Relaxed structures: In0.5Al0.5P/In0.5Ga0.5P on AlAs(001)

Each layer is strained to the substrate's lattice, and an alloy is one quasirandom cell.

A superlattice of the two layers (Al12Ga12In24P48), relaxed in r2SCAN:
96
Lattice="8.0115 0 0 0 8.0115 0 0 0 33.9485" pbc="T T T"
Al 7.973 4.04 0.637
Al 4.038 4.035 0.666
Al 4.041 7.974 0.658
In 7.971 7.972 0.676
P 1.995 4.035 1.889
P 6.01 4.103 2.012
P 2.116 7.992 2.008
P 5.886 7.916 2.131
In 2.042 2.045 3.464
In 5.975 2.04 3.504
In 2.039 5.974 3.511
Al 5.976 5.973 3.481
P 7.898 6.006 4.846
P 0.013 2 4.957
P 4.127 5.892 4.962
P 3.997 2.11 5.073
Al 4.037 4.036 6.429
In 7.975 4.038 6.432
In 4.04 7.975 6.427
In 7.973 7.974 6.43
P 2.111 4.122 7.795
P 5.893 4.006 7.909
P 2.001 7.904 7.91
P 6.006 0.002 8.022
In 2.04 2.04 9.261
Al 5.975 2.035 9.267
Al 2.036 5.977 9.252
Al 5.976 5.979 9.26
P 0.001 5.889 10.507
P 7.902 2.117 10.619
P 4.006 6.012 10.623
P 4.12 1.998 10.735
Al 4.033 4.037 11.975
Al 7.979 4.039 11.985
Al 4.037 7.98 12.004
In 7.977 7.976 11.965
P 2.011 3.999 13.222
P 2.094 0.013 13.334
P 5.992 4.127 13.332
P 5.913 7.898 13.446
In 2.042 2.043 14.837
In 5.979 2.04 14.793
In 2.037 5.976 14.798
Al 5.978 5.976 14.823
P 7.918 5.921 16.177
P 7.994 2.099 16.296
P 4.101 5.993 16.282
P 4.035 2.009 16.4
Ga 4.036 4.037 17.647
Ga 7.974 4.048 17.62
Ga 4.045 7.973 17.647
In 7.978 7.978 17.664
P 1.995 4.034 18.881
P 6.009 4.092 18.998
P 2.121 7.996 18.997
P 5.894 7.916 19.115
In 2.048 2.049 20.45
In 5.975 2.036 20.493
In 2.037 5.974 20.49
Ga 5.968 5.965 20.456
P 7.892 6.005 21.82
P 0.017 1.997 21.938
P 4.121 5.899 21.942
P 4 2.115 22.059
Ga 4.047 4.045 23.412
In 7.978 4.039 23.404
In 4.042 7.978 23.409
In 7.97 7.969 23.407
P 2.113 4.115 24.767
P 5.904 4.008 24.881
P 2 7.898 24.883
P 6.006 0.005 24.996
In 2.037 2.036 26.23
Ga 5.97 2.04 26.25
Ga 2.043 5.969 26.223
Ga 5.978 5.978 26.236
P 0.005 5.897 27.484
P 7.904 2.118 27.592
P 4.009 6.008 27.595
P 4.111 1.996 27.702
Ga 4.032 4.036 28.944
Ga 7.973 4.045 28.95
In 7.982 7.979 28.936
Ga 4.044 7.974 28.976
P 2.009 4 30.196
P 2.098 0.011 30.302
P 5.989 4.116 30.306
P 5.922 7.896 30.412
In 2.044 2.041 31.801
In 5.975 2.033 31.763
In 2.035 5.976 31.764
Ga 5.969 5.971 31.786
P 7.913 5.913 33.14
P 7.995 2.095 33.262
P 4.097 5.991 33.254
P 4.031 2.009 33.376
